Relaxed structures from a DFT study of Sb on Al's site in GaAl7N8 (Cm)

They can include metastable forms and reference structures, such as a clean host or a free molecule. Learned potentials proposed many of the starting structures, and made any amorphous part.

A periodic cell (Al27Ga4N32Sb, charge +2), relaxed in r2SCAN:
64
Lattice="-5.0094 -6.2314 -5.3961 5.0094 -6.2314 5.3961 -5.0098 -6.2314 5.3975" pbc="T T T"
Al -5.065 -7.84 -2.726
Al -2.499 -9.417 -1.782
N -4.38 -9.334 -1.84
N -4.506 -6.23 -1.795
Sb -2.498 -6.229 -1.796
N -6.911 -12.462 0.014
N -6.963 -9.333 -0.003
Ga -5.014 -9.341 -0.002
N -1.903 -9.341 0.001
N -1.902 -3.119 0
N -1.912 -6.23 0.101
Al -7.527 -10.891 0.835
N -4.39 -10.933 0.907
Al -2.502 -10.909 0.891
N 0.614 -10.875 0.928
N 0.618 -7.837 0.935
N -4.391 -7.75 0.922
N 0.618 -4.624 0.935
N 0.613 -1.585 0.928
Al -2.512 -7.844 0.963
Al -2.512 -4.616 0.963
N -6.869 -14.093 2.658
Al -4.925 -14.047 2.685
N -1.931 -14.019 2.7
Al -4.925 -10.876 2.685
N -1.931 -10.903 2.7
Al -0.056 -10.852 2.67
N -6.869 -10.831 2.657
Al -5.001 -7.778 2.711
N -1.889 -7.795 2.722
Al 0.008 -7.786 2.713
N -1.889 -4.664 2.721
Al 0.008 -4.675 2.713
N -4.412 -15.588 3.604
Al -2.514 -15.579 3.602
N -4.43 -12.462 3.559
Al -2.512 -12.461 3.595
N 0.63 -9.358 3.556
N -4.412 -9.335 3.604
Al -2.514 -9.344 3.602
Al 2.51 -9.275 3.614
N -4.374 -6.23 3.561
Al -2.484 -6.23 3.6
N 0.596 -6.23 3.598
Al 2.498 -6.23 3.588
Al -5.005 -15.578 5.399
Ga -4.922 -12.462 5.436
N -1.936 -12.461 5.395
N -1.953 -9.358 5.394
Ga -0.004 -9.351 5.394
Al -5.005 -9.346 5.398
Al 0.009 -6.23 5.394
N 3.051 -6.23 5.387
Ga 4.998 -6.23 5.387
Al -0.057 -12.462 5.464
Al -2.518 -7.801 6.232
Al -2.503 -14.022 6.311
Al -2.503 -10.901 6.311
N 0.618 -10.943 6.318
N 0.619 -7.759 6.303
Al 2.506 -7.782 6.287
N -1.888 -14.006 8.094
N -1.888 -10.917 8.094
Al 0.009 -10.914 8.107

A periodic cell (Al27Ga4N32Sb), relaxed in r2SCAN:
64
Lattice="-5.0094 -6.2314 -5.3961 5.0094 -6.2314 5.3961 -5.0098 -6.2314 5.3975" pbc="T T T"
Al -5.13 -7.819 -2.709
Al -7.525 -9.382 -1.795
Al -2.45 -9.366 -1.805
N -4.354 -9.314 -1.849
Sb -2.534 -6.232 -1.843
Al -2.45 -3.097 -1.805
Ga -9.994 -12.463 0.018
N -6.897 -12.463 0.015
N -6.943 -9.328 -0.007
Ga -4.992 -9.323 -0.011
N -1.883 -9.327 -0.013
N -1.883 -3.136 -0.013
N -1.807 -6.232 0.101
Al -7.475 -10.886 0.884
N -4.376 -10.928 0.869
Al -2.505 -10.886 0.859
N 0.618 -7.853 0.943
Al -2.469 -7.803 0.94
N -4.371 -7.737 0.923
Al -2.469 -4.661 0.94
N 0.618 -4.611 0.943
N 0.642 -10.88 0.955
N 0.641 -1.584 0.955
N -6.716 -14.137 2.63
N -2.005 -14.13 2.633
N -6.715 -10.789 2.63
N -2.004 -10.797 2.633
Al -4.828 -14.033 2.692
Al -4.827 -10.893 2.693
Al -0.12 -10.876 2.687
Al -4.99 -7.779 2.711
N -1.872 -7.778 2.725
Al 0.022 -7.798 2.713
N -1.873 -4.685 2.725
Al 0.022 -4.665 2.713
N 0.655 -9.381 3.547
N -4.392 -15.618 3.621
N -4.267 -12.463 3.557
Al -2.243 -12.463 3.604
N -0.201 -12.463 3.621
N -4.392 -9.309 3.621
Al -2.515 -9.313 3.601
N -4.364 -6.232 3.573
Al -2.473 -6.232 3.608
N 0.616 -6.232 3.591
Al 2.519 -6.232 3.594
Al -4.989 -15.589 5.407
Ga -4.858 -12.463 5.393
N -1.934 -9.367 5.388
Ga 0.017 -9.372 5.385
Al -4.989 -9.337 5.407
Al 0.021 -6.232 5.388
N 3.083 -6.231 5.394
N -2.015 -12.463 5.534
Al -0.128 -12.463 5.458
Al -2.518 -14.038 6.341
N 0.638 -10.958 6.319
Al -2.518 -10.888 6.341
Al -2.465 -7.809 6.28
N 0.633 -7.767 6.266
Al 2.504 -7.808 6.255
N -1.876 -14.012 8.116
N -1.877 -10.914 8.116
Al 0.019 -10.916 8.107

A periodic cell (Al27Ga4N32Sb, charge -2), relaxed in r2SCAN:
64
Lattice="-5.0094 -6.2314 -5.3961 5.0094 -6.2314 5.3961 -5.0098 -6.2314 5.3975" pbc="T T T"
Ga -4.985 -6.241 -5.368
Al -5.14 -7.865 -2.671
Al -7.544 -9.384 -1.812
N -4.446 -9.404 -1.839
Al -2.522 -9.278 -1.763
Al -2.449 -3.126 -1.834
Sb -2.761 -6.534 -1.67
N -6.985 -9.314 -0.053
Ga -5.044 -9.366 0.02
N -1.862 -9.373 0.015
N -1.889 -3.136 -0.011
Al 0.017 -3.121 0.023
N -1.775 -6.212 0.218
N -4.341 -10.96 0.859
Al -7.467 -10.879 0.928
Al -2.488 -10.903 0.877
N 0.617 -7.86 0.94
Al -2.522 -7.811 0.87
Al -2.485 -4.665 0.926
N 0.637 -10.893 0.951
N -4.442 -7.781 0.98
N 0.619 -4.618 0.957
N 0.634 -1.596 0.979
N -6.681 -14.226 2.536
N -6.627 -10.51 2.471
N -2.016 -14.129 2.624
N -1.977 -10.813 2.645
Al -4.858 -14.03 2.674
Al -4.897 -10.868 2.679
Al -0.068 -10.91 2.705
Al -5.046 -7.821 2.75
N -1.899 -7.797 2.707
Al -0.006 -7.818 2.701
N -1.915 -4.694 2.718
Al -0.026 -4.71 2.707
N -4.281 -12.457 3.547
N -4.401 -15.616 3.616
Al -2.265 -12.464 3.609
N -0.231 -12.485 3.645
N 0.637 -9.382 3.553
Al -2.51 -9.327 3.594
Al -2.499 -6.25 3.591
N 0.581 -6.256 3.59
N -4.392 -6.242 3.577
Al 2.485 -6.204 3.613
N -4.364 -9.31 3.666
Al -4.987 -15.602 5.409
Ga -4.881 -12.461 5.385
N -1.938 -9.376 5.38
Ga 0.004 -9.379 5.386
N -1.9 -6.231 5.39
Al 0.006 -6.24 5.39
N 3.086 -6.242 5.402
N -2.035 -12.461 5.55
Al -0.154 -12.504 5.49
N 0.647 -7.775 6.249
Al 2.505 -7.815 6.246
N 0.611 -10.974 6.328
Al -2.46 -7.803 6.28
Al -2.521 -14.052 6.362
Al -2.523 -10.879 6.369
Al -0.023 -10.911 8.124
N -1.922 -13.955 8.152
N -1.916 -10.89 8.151

A periodic cell (Al27Ga4N32Sb, charge -4), relaxed in r2SCAN:
64
Lattice="-5.0094 -6.2314 -5.3961 5.0094 -6.2314 5.3961 -5.0098 -6.2314 5.3975" pbc="T T T"
Ga -4.98 -6.23 -5.365
Al -5.092 -7.825 -2.695
Al -7.523 -9.386 -1.813
N -4.421 -9.364 -1.834
Al -2.492 -9.249 -1.802
Al -2.492 -3.212 -1.802
Sb -2.971 -6.229 -1.543
N -6.962 -9.323 -0.053
N -1.915 -12.461 0.02
Ga -5.035 -9.352 0.028
N -1.872 -9.324 -0.001
N -1.872 -3.136 -0.001
N -1.608 -6.231 0.317
N -4.327 -10.955 0.843
Al -2.527 -7.741 0.844
Al -2.527 -4.719 0.843
Al -7.469 -10.891 0.941
Al -2.483 -10.872 0.856
N 0.627 -10.867 0.945
N 0.628 -1.593 0.945
N 0.686 -7.87 0.969
N -4.458 -7.801 1.028
N 0.686 -4.59 0.969
N -6.582 -14.441 2.442
N -6.582 -10.481 2.441
N -1.996 -14.143 2.62
N -1.997 -10.778 2.62
Al -4.868 -14.052 2.676
Al -4.868 -10.871 2.675
Al -0.084 -10.866 2.7
N -1.911 -7.777 2.705
Al -0.02 -7.781 2.692
N -1.911 -4.683 2.705
Al -0.02 -4.679 2.692
Al -5.066 -7.829 2.779
N -4.245 -12.461 3.539
Al -2.25 -12.461 3.599
N -0.314 -12.461 3.572
Al -2.514 -9.305 3.583
N 0.588 -9.328 3.561
N -4.396 -6.23 3.585
Al -2.5 -6.23 3.585
N 0.568 -6.23 3.593
Al 2.472 -6.23 3.633
N -4.361 -15.609 3.672
N -4.361 -9.315 3.673
N -1.952 -9.369 5.344
Al -4.982 -15.561 5.422
Ga -4.802 -12.462 5.403
Al -4.982 -9.362 5.423
Ga -0.025 -9.34 5.424
N -1.902 -6.23 5.394
Al 0.003 -6.23 5.393
Al -0.023 -12.462 5.456
N -1.978 -12.462 5.556
N 0.682 -7.738 6.239
Al -2.459 -7.801 6.337
Al 2.526 -7.819 6.252
Al -2.461 -14.055 6.382
Al -2.461 -10.869 6.381
N 0.551 -10.891 6.424
N -1.937 -13.988 8.197
N -1.936 -10.935 8.197
Al -0.056 -10.864 8.175

A periodic cell (Al27Ga4N32Sb, charge -3, atomic moments summing to 0.5 μB), relaxed in r2SCAN:
64
Lattice="-5.0094 -6.2314 -5.3961 5.0094 -6.2314 5.3961 -5.0098 -6.2314 5.3975" pbc="T T T"
Ga -4.987 -6.244 -5.37
Al -5.106 -7.847 -2.682
Al -7.534 -9.39 -1.813
N -4.443 -9.402 -1.84
Al -2.519 -9.246 -1.782
Al -2.469 -3.174 -1.822
Sb -2.946 -6.416 -1.644
N -6.978 -9.327 -0.051
Ga -5.044 -9.372 0.02
N -1.874 -9.349 0.002
N -1.887 -3.149 -0.01
N -1.697 -6.238 0.27
N -4.335 -10.968 0.848
Al -7.477 -10.898 0.936
Al -2.487 -10.891 0.862
N 0.622 -10.884 0.94
N 0.644 -7.877 0.95
Al -2.524 -7.784 0.861
Al -2.493 -4.705 0.892
N 0.618 -1.609 0.948
N -4.45 -7.796 0.995
N 0.646 -4.613 0.959
N -6.645 -14.259 2.535
N -6.6 -10.509 2.455
N -2.006 -14.143 2.618
N -1.994 -10.797 2.63
Al -4.858 -14.035 2.678
Al -4.873 -10.877 2.674
Al -0.08 -10.896 2.7
N -1.904 -7.797 2.709
Al -0.013 -7.809 2.693
N -1.916 -4.695 2.713
Al -0.028 -4.707 2.696
Al -5.055 -7.831 2.759
N -4.257 -12.461 3.547
N -4.386 -15.618 3.629
Al -2.267 -12.468 3.602
N -0.308 -12.472 3.616
N 0.615 -9.365 3.552
Al -2.51 -9.321 3.598
N 0.577 -6.253 3.587
N -4.393 -6.244 3.577
Al -2.499 -6.249 3.587
Al 2.482 -6.213 3.614
N -4.362 -9.318 3.664
Al -4.991 -15.589 5.405
Ga -4.856 -12.472 5.394
Al -4.993 -9.368 5.414
N -1.942 -9.37 5.381
Ga -0.005 -9.371 5.396
N -1.903 -6.237 5.388
Al 0.003 -6.245 5.387
N 3.086 -6.24 5.402
Al -0.098 -12.495 5.464
N -2.012 -12.468 5.558
N 0.661 -7.768 6.245
Al 2.515 -7.823 6.245
Al -2.47 -7.794 6.325
Al -2.5 -14.063 6.369
N 0.593 -10.953 6.359
Al -2.501 -10.879 6.372
Al -0.031 -10.901 8.139
N -1.929 -13.977 8.169
N -1.921 -10.895 8.167

A periodic cell (Al27Ga4N32Sb, charge -1, atomic moments summing to 0.5 μB), relaxed in r2SCAN:
64
Lattice="-5.0094 -6.2314 -5.3961 5.0094 -6.2314 5.3961 -5.0098 -6.2314 5.3975" pbc="T T T"
Ga -4.995 -6.236 -5.371
Al -5.139 -7.842 -2.688
Al -7.537 -9.389 -1.786
N -4.405 -9.362 -1.843
Al -2.489 -9.327 -1.79
Sb -2.686 -6.44 -1.754
Al -2.46 -3.128 -1.812
Al 0.011 -9.366 0.012
N -6.966 -9.336 -0.006
Ga -5.018 -9.345 0.004
N -1.885 -9.347 -0.001
N -1.893 -3.134 -0.005
Al 0.011 -3.116 0.017
N -1.795 -6.203 0.16
Al -7.482 -10.901 0.93
N -4.377 -10.946 0.874
Al -2.512 -10.893 0.867
N 0.607 -7.858 0.942
Al -2.503 -7.795 0.898
Al -2.483 -4.657 0.942
N 0.627 -10.886 0.953
N -4.415 -7.76 0.954
N 0.615 -4.614 0.952
N 0.628 -1.591 0.966
N -6.691 -14.204 2.563
N -2.015 -14.133 2.639
N -2.002 -10.807 2.636
N -6.712 -10.728 2.606
Al -4.843 -14.038 2.684
Al -4.886 -10.898 2.697
Al -0.108 -10.892 2.695
Al -5.021 -7.798 2.733
N -1.896 -7.786 2.71
Al -0.002 -7.811 2.708
N -1.898 -4.69 2.73
Al -0.007 -4.691 2.711
N -4.399 -15.621 3.624
N -4.277 -12.468 3.556
Al -2.267 -12.463 3.608
N -0.228 -12.471 3.635
N 0.635 -9.383 3.551
N -4.395 -9.317 3.639
Al -2.526 -9.322 3.59
N -4.385 -6.239 3.579
Al -2.493 -6.242 3.604
N 0.592 -6.248 3.592
Al 2.496 -6.229 3.603
Ga -4.878 -12.461 5.391
N -1.946 -9.378 5.375
Ga 0.001 -9.376 5.385
N -1.901 -6.237 5.402
Al 0.005 -6.24 5.391
N 3.073 -6.237 5.4
N -2.031 -12.469 5.544
Al -0.145 -12.484 5.476
N 0.617 -10.965 6.326
Al -2.471 -7.814 6.275
N 0.637 -7.774 6.258
Al 2.5 -7.812 6.257
Al -2.53 -14.05 6.355
Al -2.526 -10.887 6.354
N -1.904 -14.003 8.135
N -1.903 -10.91 8.135
Al -0.008 -10.916 8.119

A periodic cell (Al27Ga4N32Sb, charge +1, atomic moments summing to 0.7 μB), relaxed in r2SCAN:
64
Lattice="-5.0094 -6.2314 -5.3961 5.0094 -6.2314 5.3961 -5.0098 -6.2314 5.3975" pbc="T T T"
Al -5.091 -7.83 -2.712
Al -2.492 -9.412 -1.792
N -4.383 -9.333 -1.842
N -4.689 -6.231 -1.771
Sb -2.548 -6.227 -1.849
N -6.917 -12.46 0.018
Al -5.008 -12.46 0
Ga -0.002 -12.46 0.003
N -6.967 -9.32 -0.014
Ga -5.017 -9.335 -0.001
N -1.906 -9.339 0.001
Al 0.001 -9.348 0.006
N -1.906 -3.119 0
Al 0.001 -3.11 0.006
N -1.906 -6.228 0.121
Al -7.514 -10.876 0.857
N -4.386 -10.932 0.896
Al -2.507 -10.903 0.885
N 0.615 -10.871 0.942
N 0.608 -7.837 0.937
N -4.398 -7.746 0.931
N 0.608 -4.622 0.936
N 0.614 -1.586 0.941
Al -2.51 -7.825 0.955
Al -2.51 -4.633 0.955
N -6.81 -14.181 2.621
N -6.809 -10.735 2.619
Al -4.919 -14.054 2.683
N -1.96 -14.036 2.687
Al -4.918 -10.865 2.684
N -1.959 -10.885 2.688
Al -0.081 -10.861 2.684
Al -5.01 -7.777 2.716
N -1.894 -7.794 2.725
Al 0.001 -7.786 2.713
N -1.894 -4.664 2.725
Al 0.001 -4.673 2.712
N -4.408 -15.599 3.615
Al -2.521 -15.584 3.6
N -4.411 -12.46 3.55
Al -2.489 -12.461 3.597
N 0.627 -9.357 3.555
N -4.408 -9.321 3.616
Al -2.521 -9.337 3.6
Al 2.518 -9.277 3.603
N -4.377 -6.228 3.566
Al -2.487 -6.229 3.605
N 0.589 -6.229 3.599
Al 2.491 -6.228 3.597
Ga -4.943 -12.462 5.42
N -1.971 -12.46 5.42
N -1.958 -9.368 5.382
Ga -0.009 -9.354 5.395
N 3.057 -6.228 5.393
Al -0.087 -12.461 5.468
Al -2.517 -14.021 6.318
Al -2.517 -10.899 6.318
N 0.612 -10.944 6.325
Al -2.505 -7.812 6.252
N 0.623 -7.758 6.292
Al 2.502 -7.786 6.279
N -1.896 -13.987 8.1
N -1.896 -10.931 8.1
Al 0 -10.912 8.111

A periodic cell (Al27Ga4N32Sb, charge +2), relaxed in r2SCAN:
64
Lattice="-5.0094 -6.2314 -5.3961 5.0094 -6.2314 5.3961 -5.0098 -6.2314 5.3975" pbc="T T T"
Al -5.008 -7.787 -2.696
N -4.379 -9.344 -1.853
Al -2.487 -9.357 -1.814
N -4.416 -6.226 -1.8
Al -2.528 -6.284 -1.747
N -6.926 -9.276 -0.042
Ga -4.922 -9.314 -0.022
N -1.928 -9.347 0.001
Al -0.047 -9.298 -0.027
Al -5.001 -6.22 0.013
N -1.949 -6.233 0.017
Ga -0.001 -6.226 0.006
N -1.894 -3.112 0.023
Al 0.01 -3.121 0.01
Sb -7.497 -10.907 0.911
N -4.437 -10.933 0.92
Al -2.517 -10.9 0.905
N 0.531 -10.876 0.923
Al -2.501 -7.789 0.916
N 0.617 -7.829 0.919
N -4.391 -7.747 0.928
Al -2.502 -4.67 0.91
N 0.616 -4.644 0.923
N 0.616 -1.579 0.921
N -6.908 -14.011 2.701
Al -5.006 -14.014 2.701
N -1.892 -14.013 2.701
Al -4.924 -10.905 2.736
N -1.925 -10.9 2.697
Al -5.007 -7.79 2.702
N -1.891 -7.804 2.7
Al 0.004 -7.796 2.699
N -1.899 -4.667 2.714
Al 0.006 -4.673 2.697
N -6.872 -10.907 2.791
Al -0.05 -10.901 2.763
Al -2.528 -15.559 3.526
Al -2.502 -6.249 3.524
N -4.42 -15.579 3.603
N -4.38 -12.472 3.569
Al -2.49 -12.467 3.603
N 0.629 -9.351 3.558
N -4.414 -9.337 3.606
Al -2.514 -9.341 3.599
N -4.385 -6.229 3.565
N 0.597 -6.235 3.583
Al 2.496 -6.22 3.578
Al 2.508 -9.294 3.656
N -1.895 -12.454 5.397
N -1.951 -9.354 5.391
Ga -0.003 -9.354 5.405
N -1.868 -6.299 5.358
Al 0.089 -6.258 5.38
Ga 4.949 -6.288 5.36
N 3.023 -6.229 5.393
Al -2.514 -13.95 6.319
Al -2.502 -10.907 6.299
N 0.62 -10.933 6.324
Al -2.515 -7.853 6.322
N 0.618 -7.769 6.323
Al 2.506 -7.794 6.312
N -1.9 -14.021 8.097
N -1.895 -10.908 8.091
Al -0.003 -10.906 8.094

A periodic cell (Al27Ga4N32Sb), relaxed in r2SCAN:
64
Lattice="-5.0094 -6.2314 -5.3961 5.0094 -6.2314 5.3961 -5.0098 -6.2314 5.3975" pbc="T T T"
Al -4.994 -7.756 -2.71
N -4.392 -9.329 -1.889
Al -2.515 -9.315 -1.855
N -4.4 -6.195 -1.808
Al -2.485 -6.226 -1.769
Al -2.455 -3.092 -1.763
N -6.835 -9.269 -0.052
N -2.026 -9.213 -0.083
Ga -4.869 -9.344 -0.008
Al -0.14 -9.29 -0.038
N -1.945 -6.202 0.022
Ga 0.003 -6.225 0.004
N -1.881 -3.111 0.029
Sb -7.56 -10.949 0.923
N -4.284 -10.924 0.915
Al -2.257 -10.879 0.897
N -0.227 -10.853 0.906
N 0.631 -7.843 0.899
N -4.403 -7.72 0.935
Al -2.53 -7.747 0.904
Al -2.497 -4.654 0.913
N 0.629 -4.632 0.909
N 0.638 -1.549 0.905
N -6.9 -13.98 2.678
Al -5.002 -14.014 2.699
N -1.881 -14 2.697
Al -4.843 -10.894 2.708
Al -0.132 -10.891 2.74
Al -5.001 -7.769 2.704
N -1.881 -7.805 2.679
Al 0.018 -7.806 2.68
N -1.893 -4.659 2.703
Al 0.007 -4.662 2.682
N -6.735 -10.891 2.838
N -2.017 -10.891 2.83
N 0.649 -9.363 3.545
N 0.608 -6.229 3.534
Al 2.489 -6.231 3.543
N -4.404 -15.571 3.611
Al -2.493 -15.555 3.568
N -4.377 -12.491 3.579
Al -2.505 -12.475 3.631
N -4.406 -9.297 3.615
Al -2.527 -9.315 3.625
N -4.356 -6.217 3.575
Al -2.45 -6.245 3.559
N -1.714 -6.341 5.31
N 2.944 -6.313 5.328
N -1.89 -12.459 5.416
Al 0.01 -12.445 5.399
Al -4.989 -9.329 5.404
N -1.939 -9.344 5.409
Ga 0.007 -9.346 5.393
Ga 4.895 -6.256 5.361
Al 0.182 -6.232 5.379
Al -2.483 -13.999 6.299
Al -2.488 -10.901 6.297
N 0.623 -10.927 6.324
Al -2.47 -7.794 6.287
N 0.629 -7.787 6.334
Al 2.5 -7.807 6.31
N -1.888 -14.023 8.083
N -1.881 -10.892 8.092
Al 0.018 -10.896 8.106

A periodic cell (Al27Ga4N32Sb, charge -2), relaxed in r2SCAN:
64
Lattice="-5.0094 -6.2314 -5.3961 5.0094 -6.2314 5.3961 -5.0098 -6.2314 5.3975" pbc="T T T"
Al -5.034 -7.806 -2.667
N -4.335 -9.368 -1.894
Al -7.474 -9.302 -1.802
Al -2.479 -9.333 -1.822
Al -2.532 -6.229 -1.847
Al -2.451 -3.103 -1.77
N -4.47 -6.261 -1.727
N -6.681 -8.921 -0.245
N -1.978 -9.237 -0.053
Ga -4.908 -9.322 -0.004
Al -0.065 -9.341 -0.002
N -1.956 -6.221 0.002
Ga -0.011 -6.248 -0.003
N -1.905 -3.119 0.03
Al -0.007 -3.136 0.013
N -4.28 -10.925 0.924
Al -2.262 -10.887 0.918
N -0.228 -10.901 0.945
Al -2.502 -7.758 0.908
N 0.636 -7.848 0.914
Al -2.504 -4.675 0.902
N 0.608 -4.656 0.918
N 0.579 -1.627 0.931
N -4.351 -7.721 0.994
Sb -7.758 -11.211 1.106
N -1.907 -13.976 2.635
N -6.86 -14.03 2.722
Al -4.984 -14.03 2.713
Al -4.847 -10.897 2.721
Al -4.988 -7.785 2.727
N -1.864 -7.81 2.687
Al 0.025 -7.821 2.689
N -1.889 -4.659 2.694
Al 0.009 -4.674 2.694
Al -0.13 -10.95 2.785
N -2.015 -10.887 2.856
N -6.688 -10.876 2.959
N 0.624 -6.244 3.534
Al 2.498 -6.238 3.54
N -4.386 -15.586 3.623
N -4.356 -12.503 3.586
N 0.641 -9.387 3.562
N -4.385 -9.302 3.641
N -4.353 -6.229 3.607
Al -2.439 -6.237 3.572
Al -2.485 -12.49 3.663
Al -2.513 -9.304 3.661
N -1.694 -6.4 5.255
N 2.943 -6.311 5.321
Ga -0.02 -9.347 5.42
Ga 4.893 -6.312 5.402
Al 0.152 -6.226 5.381
Al -0.028 -12.487 5.457
N -1.916 -12.381 5.464
N -1.962 -9.306 5.455
Al -2.461 -14.008 6.276
Al -2.508 -10.863 6.327
N 0.617 -10.935 6.343
N 0.627 -7.784 6.334
Al 2.489 -7.807 6.291
Al -2.518 -7.705 6.352
N -1.878 -14.026 8.091
N -1.864 -10.905 8.111
Al 0.032 -10.906 8.13

A periodic cell (Al27Ga4N32Sb, charge -4), relaxed in r2SCAN:
64
Lattice="-5.0094 -6.2314 -5.3961 5.0094 -6.2314 5.3961 -5.0098 -6.2314 5.3975" pbc="T T T"
Al -5.062 -7.836 -2.673
Al -2.444 -3.204 -1.924
N -4.348 -9.381 -1.848
N -4.425 -6.287 -1.754
Al -2.5 -6.277 -1.755
Al -2.48 -9.341 -1.746
N -1.92 -3.143 -0.067
Al -4.939 -12.449 0.038
Ga -4.987 -9.437 0.041
N -1.908 -9.299 0.01
Ga -0.017 -6.243 0.008
Al -0.029 -3.119 -0.001
Ga -0.029 -0.067 -0.01
N -1.963 -6.292 0.055
Sb -7.299 -10.351 0.483
Al -2.497 -4.693 0.847
N 0.583 -4.623 0.935
N 0.639 -1.619 0.933
N -4.129 -11.05 1.009
Al -2.197 -10.976 0.987
N -0.066 -10.957 0.977
N -4.368 -7.791 0.97
Al -2.502 -7.828 0.958
N 0.595 -7.805 0.957
N -1.885 -14.009 2.409
N -1.887 -4.689 2.609
N -6.902 -14.041 2.73
Al -5 -14.029 2.695
Al -4.879 -10.99 2.74
Al -4.99 -7.814 2.717
N -1.893 -7.827 2.744
Al -0.006 -7.82 2.723
Al -0.017 -4.674 2.713
Al -0.075 -10.966 2.783
N -1.94 -10.981 2.922
N -6.713 -11.045 2.986
Al -2.513 -15.532 3.464
N -4.449 -15.586 3.552
N -4.308 -12.57 3.63
N 0.639 -9.389 3.554
N -4.39 -9.348 3.63
N -4.358 -6.243 3.561
N 0.596 -6.238 3.576
Al 2.491 -6.225 3.56
Al -2.506 -9.383 3.664
Al -2.456 -6.194 3.65
Al -2.4 -12.714 3.774
N -1.805 -14.481 4.773
N 3.035 -6.307 5.283
Al -4.98 -15.613 5.418
Al -0.062 -12.535 5.444
Ga -0.011 -9.382 5.397
N -1.786 -6.415 5.371
N -1.95 -9.314 5.452
N -1.899 -12.223 5.586
Al 2.471 -7.814 6.151
Al -2.506 -13.886 6.322
N 0.63 -10.967 6.317
Al -2.487 -7.768 6.339
N 0.607 -7.809 6.301
Al -2.541 -10.785 6.387
N -1.872 -13.996 8.114
N -1.889 -10.878 8.149
Al 0.011 -10.921 8.097

A periodic cell (Al27Ga4N32Sb, charge -3, atomic moments summing to 0.5 μB), relaxed in r2SCAN:
64
Lattice="-5.0094 -6.2314 -5.3961 5.0094 -6.2314 5.3961 -5.0098 -6.2314 5.3975" pbc="T T T"
Al -5.033 -7.811 -2.665
N -4.331 -9.374 -1.9
Al -2.532 -6.205 -1.861
Al -7.479 -9.32 -1.794
Al -2.479 -9.324 -1.833
Al -2.461 -3.146 -1.814
N -4.477 -6.269 -1.719
N -6.659 -8.915 -0.258
N -1.991 -9.226 -0.065
Ga -4.894 -9.334 -0.004
Al -0.077 -9.325 -0.007
N -1.966 -6.222 0.004
Ga -0.021 -6.243 -0.011
N -1.911 -3.121 0.017
Al -0.014 -3.138 0.001
N -4.259 -10.93 0.926
Al -2.264 -10.891 0.92
N -0.302 -10.873 0.937
Al -2.505 -7.755 0.911
N 0.619 -7.836 0.917
Al -2.506 -4.672 0.896
N 0.602 -4.656 0.914
N 0.574 -1.635 0.932
N -4.35 -7.728 0.992
Sb -7.928 -11.097 1.084
N -1.901 -13.989 2.637
N -6.868 -14.013 2.712
Al -4.986 -14.02 2.712
Al -4.826 -10.908 2.73
Al -4.989 -7.798 2.721
N -1.871 -7.803 2.685
Al 0.016 -7.811 2.702
N -1.89 -4.664 2.69
Al 0.008 -4.678 2.692
Al -0.089 -10.933 2.772
N -2.002 -10.892 2.873
N -6.625 -10.906 3.002
N 0.644 -6.235 3.527
Al 2.513 -6.246 3.542
N -4.397 -15.582 3.614
N -4.33 -12.518 3.596
N 0.621 -9.362 3.597
N -4.364 -9.298 3.641
N -4.364 -6.239 3.575
Al -2.442 -6.227 3.613
Al -2.464 -12.5 3.671
Al -2.496 -9.302 3.668
N -1.642 -6.451 5.247
N 2.958 -6.318 5.318
Ga -0.031 -9.331 5.435
Ga 4.938 -6.287 5.398
Al 0.16 -6.237 5.385
Al -0.033 -12.495 5.461
N -1.921 -12.397 5.481
N -1.973 -9.313 5.472
Al -2.473 -14.044 6.287
Al -2.514 -10.872 6.33
N 0.614 -10.936 6.341
Al 2.505 -7.811 6.288
Al -2.519 -7.678 6.336
N 0.649 -7.787 6.352
N -1.875 -14.036 8.092
N -1.864 -10.903 8.11
Al 0.029 -10.909 8.125

A periodic cell (Al27Ga4N32Sb, charge -1, atomic moments summing to 0.5 μB), relaxed in r2SCAN:
64
Lattice="-5.0094 -6.2314 -5.3961 5.0094 -6.2314 5.3961 -5.0098 -6.2314 5.3975" pbc="T T T"
Al -5.003 -7.765 -2.699
N -4.38 -9.334 -1.884
Al -7.503 -9.348 -1.771
Al -2.506 -9.307 -1.846
N -4.422 -6.21 -1.787
Al -2.497 -6.183 -1.84
Al -2.451 -3.09 -1.776
N -2.013 -9.213 -0.079
Ga -4.882 -9.338 0.004
Al -0.12 -9.301 -0.039
N -6.798 -9.215 -0.027
N -1.952 -6.196 -0.011
N -1.885 -3.106 0.027
Sb -7.684 -11.073 0.817
N -4.272 -10.927 0.915
Al -2.262 -10.872 0.912
N -0.247 -10.854 0.919
N 0.633 -7.839 0.899
N -4.384 -7.712 0.945
Al -2.519 -7.737 0.89
Al -2.495 -4.654 0.902
N 0.625 -4.636 0.909
N 0.62 -1.568 0.908
N -6.891 -13.986 2.684
Al -4.999 -14.008 2.697
N -1.888 -14.012 2.712
Al -4.87 -10.882 2.701
Al -0.118 -10.903 2.747
Al -4.999 -7.773 2.702
N -1.88 -7.798 2.667
Al 0.016 -7.8 2.679
N -1.886 -4.657 2.692
Al 0.009 -4.661 2.684
N -2.01 -10.89 2.846
N -6.729 -10.841 2.836
N 0.645 -9.357 3.548
N 0.624 -6.226 3.527
N -4.411 -15.561 3.603
N -4.374 -12.482 3.573
Al -2.502 -12.476 3.641
N -4.393 -9.291 3.617
Al -2.518 -9.306 3.629
N -4.371 -6.224 3.567
Al -2.455 -6.231 3.567
Al 2.498 -6.224 3.55
N -1.667 -6.431 5.26
N 2.944 -6.31 5.339
Ga -5.015 -12.457 5.39
N -1.893 -12.444 5.43
Al 0.008 -12.449 5.41
Al -4.996 -9.338 5.397
N -1.944 -9.343 5.421
Ga 0.001 -9.339 5.398
Ga 4.895 -6.262 5.364
Al 0.192 -6.24 5.377
Al -2.473 -13.999 6.306
Al -2.493 -10.896 6.303
N 0.623 -10.923 6.326
Al -2.477 -7.774 6.301
N 0.646 -7.791 6.338
Al 2.509 -7.812 6.324
N -1.884 -14.007 8.093
N -1.878 -10.887 8.096
Al 0.021 -10.89 8.11
